Relaxed point defects in LiCrTiO4 (P4122)

Each is one defect in a periodic cell, named by the atoms that it adds and removes. Nearby atoms may have rearranged, and its site needn't be the most stable one. Unless it was free, the lattice is the bulk crystal's, which may come from another functional.

One O vacancy (Cr16Li16O63Ti16), relaxed in r2SCAN+U:
111
Lattice="5.8854 5.8854 -8.3103 5.8854 -5.8854 -8.3103 -5.8854 -5.8854 -8.3103" pbc="T T T"
Cr 4.431 -5.886 -22.849
O 4.395 -6.033 -20.859
Ti 2.954 -7.319 -20.767
Li 4.416 -4.42 -19.735
O 2.799 -7.377 -18.805
Ti 7.267 -2.969 -18.686
O 2.798 -4.396 -18.584
O 6.025 -4.402 -18.604
Li 4.416 -1.475 -17.66
O 1.493 -8.979 -16.736
O 1.488 -5.738 -16.712
O 1.487 -3.089 -16.736
O 7.371 -3.091 -16.73
Cr 0 -10.314 -16.617
Ti 2.945 -4.472 -16.609
Cr 5.883 -4.429 -16.603
O 4.396 -5.744 -16.527
O 4.396 -3.091 -16.509
Li 1.423 -7.345 -15.61
Li 1.469 -1.482 -15.573
Li 7.362 -1.475 -15.575
O 3.093 -4.408 -14.66
O -0.137 -10.28 -14.626
Ti -1.401 -8.826 -14.552
O -0.143 -4.396 -14.633
O 5.736 -4.397 -14.629
Cr 4.462 0.058 -14.551
Cr -1.459 -5.883 -14.542
Cr 4.435 -5.864 -14.541
Ti -1.409 -2.94 -14.547
Ti 4.455 -2.894 -14.544
O -0.143 -1.491 -14.453
O 5.758 -1.489 -14.453
O -0.141 -7.371 -14.449
O 3.036 -7.336 -14.445
O 3.05 -1.561 -14.411
O 8.98 -1.492 -14.424
Li 1.476 -4.407 -13.498
Li 7.347 -4.411 -13.504
Li 1.476 1.469 -13.492
Li 7.539 1.464 -13.384
O -1.482 -8.682 -12.576
O -1.486 -6.033 -12.554
O 4.404 -6.038 -12.554
O -1.483 -2.8 -12.579
O 4.411 -2.792 -12.575
O 4.411 -0.135 -12.551
Ti -2.933 -7.298 -12.468
Cr 0.009 -7.346 -12.462
Cr 0.008 -1.459 -12.463
Cr 5.892 -1.455 -12.469
Ti 2.954 -1.409 -12.467
Ti 2.956 -7.284 -12.362
O 1.506 -6.034 -12.366
O 1.494 -0.141 -12.372
O 7.388 -0.144 -12.374
O 1.503 -8.677 -12.334
O 1.492 -2.792 -12.348
O 7.382 -2.799 -12.344
Li -1.463 -4.418 -11.437
Li 4.419 -4.404 -11.425
Li 4.41 1.468 -11.435
O -3.092 -7.376 -10.505
O 0.148 -7.378 -10.472
O 2.81 -7.371 -10.476
O 0.146 -1.49 -10.474
O 2.8 -1.486 -10.504
O 6.033 -1.489 -10.472
Cr 1.452 -5.875 -10.372
O 0.164 -4.395 -10.368
Ti 1.393 -2.964 -10.395
Ti 7.287 -2.936 -10.375
Cr 1.469 -0.013 -10.385
Cr 7.349 0.001 -10.387
Ti 7.3 2.941 -10.381
O -3.087 -4.406 -10.278
O 2.801 -4.403 -10.262
O 6.03 -4.398 -10.298
O 2.794 1.492 -10.269
O 6.031 1.491 -10.302
Li -1.463 -1.467 -9.357
Li 4.401 -1.474 -9.355
Li 4.433 4.423 -9.322
O -4.396 -5.75 -8.402
O 1.499 -5.746 -8.381
O 1.5 -3.089 -8.408
O 1.491 0.143 -8.392
Ti -2.933 -4.511 -8.341
Ti 2.92 -4.469 -8.304
Cr -0.015 -4.421 -8.253
Ti 2.941 1.407 -8.306
Cr 5.884 1.459 -8.312
O -1.495 -5.743 -8.227
O 4.399 -5.736 -8.211
O -1.494 -3.081 -8.181
O 4.407 -3.086 -8.187
O 4.396 0.144 -8.22
O 4.398 2.796 -8.195
Li 1.463 -1.482 -7.272
O -2.784 -4.373 -6.345
O 3.096 -4.394 -6.332
Ti -1.604 -2.822 -6.277
O 3.09 1.489 -6.345
O -0.162 -1.528 -6.155
O 3.092 -1.49 -6.116
O -1.499 -2.803 -4.304
Cr 0.003 -1.482 -4.176
O 1.488 -0.157 -4.075
O 1.494 -2.81 -4.047
O 0.142 -1.499 -2.179
Cr 1.453 -0.006 -2.088
